Relaxed crystal structures

Mn3Al9Si (P63/mmc), relaxed in r2SCAN:
{"group": "P6_3/mmc", "cell": {"a": 7.47, "c": 7.677}, "sites": [["Mn", "6h", 0.1166, 0.2332, 0.25], ["Al", "6h", 0.4574, 0.9148, 0.25], ["Al", "12k", 0.2026, 0.4052, 0.562], ["Si", "2a", 0, 0, 0]]}

NdMn2Si2 (I4/mmm), relaxed in r2SCAN:
{"group": "I4/mmm", "cell": {"a": 4.123, "c": 10.457}, "sites": [["Nd", "2a", 0, 0, 0], ["Mn", "4d", 0, 0.5, 0.25], ["Si", "4e", 0, 0, 0.3826]]}
